Relaxed structures: Pm-3m YZn(110) on I-42d CuBSe2(110)

2 cells of YZn(110) on 1 of CuBSe2(110), with [1-1-1] along [1-11]; the film is strained by +5.0% and −4.0% in the plane and −0.7% along its normal. The learned potential PET-MAD placed the film on the substrate, for up to three pairs of terminations. DFT then relaxed up to 6 Å on each side of the interface, with the rest of the substrate held and the rest of the film rigid, and the same atoms of each slab alone.

The interface (10 B, 10 Cu, 20 Se, 10 Y and 10 Zn atoms), relaxed in r2SCAN+rVV10:
60
Lattice="6.0952 0 0 -1.5329 5.8993 0 0 0 43.2" pbc="T T F"
Se 5.229 0.95 6.965
Se 1.321 3.395 7.62
Cu 1.894 5.713 7.896
B -0.532 2.562 7.965
Cu 5.966 0.221 9.13
Se 4.337 3.617 9.161
B 2.36 2.938 9.34
Se 2.181 0.868 9.548
Se 1.467 3.819 11.04
Cu -0.732 2.962 11.222
B 1.508 5.894 11.219
Se 5.033 0.606 11.354
Se 1.989 0.601 12.899
B 0 0 13.071
Cu 2.281 2.95 13.071
Se 4.48 3.823 13.242
Se 5.247 0.874 14.763
Cu 3.048 0 14.935
B -0.767 2.95 14.935
Se 1.222 3.551 15.107
Se 4.27 3.551 16.627
Cu 0 0 16.799
B 2.281 2.95 16.799
Se 2.199 0.874 16.971
Se 1.433 3.823 18.492
B 3.048 0 18.664
Cu -0.767 2.95 18.664
Se 5.037 0.601 18.836
Se 1.99 0.6 20.333
B -1.53 5.893 20.532
Cu 2.255 2.985 20.612
Se 4.475 3.821 20.692
Cu 1.63 5.525 22.071
Se 5.216 0.844 22.216
B 5.315 2.99 22.386
Se 1.181 3.283 22.78
Se 4.285 3.7 24.061
Se 2.478 0.556 24.15
Cu 0.002 0.266 24.469
B 1.222 2.072 24.574
Y 0.402 4.308 25.902
Y 3.962 1.756 26.132
Zn 0.845 1.509 26.582
Zn 3.411 4.763 26.577
Zn 2.939 0.125 28.515
Zn 5.259 3.105 28.489
Y 6.031 0.121 28.847
Y 2.168 3.094 28.773
Zn 1.049 1.603 31.227
Y 4.097 1.603 31.227
Y 0.283 4.553 31.227
Zn 3.33 4.553 31.227
Y 6.007 0.128 33.677
Y 2.193 3.077 33.677
Zn 2.964 0.13 33.826
Zn 5.245 3.079 33.826
Zn 1.055 1.597 36.005
Zn 3.337 4.547 36.005
Y 4.099 1.598 36.243
Y 0.285 4.548 36.243

The strained slab of Pm-3m YZn(110) alone (10 Y and 10 Zn atoms), relaxed in r2SCAN+rVV10:
20
Lattice="6.0952 0 0 -1.5329 5.8993 0 0 0 23.04" pbc="T T F"
Y 4.139 1.595 6.506
Y 0.325 4.544 6.506
Zn 1.094 1.592 6.746
Zn 3.375 4.542 6.746
Zn 3.001 0.124 8.924
Zn 5.282 3.074 8.924
Y 6.045 0.122 9.073
Y 2.231 3.072 9.073
Zn 1.088 1.598 11.517
Y 4.135 1.598 11.517
Y 0.321 4.548 11.517
Zn 3.369 4.548 11.517
Y 6.046 0.122 13.967
Y 2.232 3.072 13.967
Zn 3.002 0.125 14.116
Zn 5.283 3.074 14.116
Zn 1.094 1.592 16.295
Zn 3.375 4.542 16.295
Y 4.138 1.593 16.534
Y 0.324 4.543 16.534
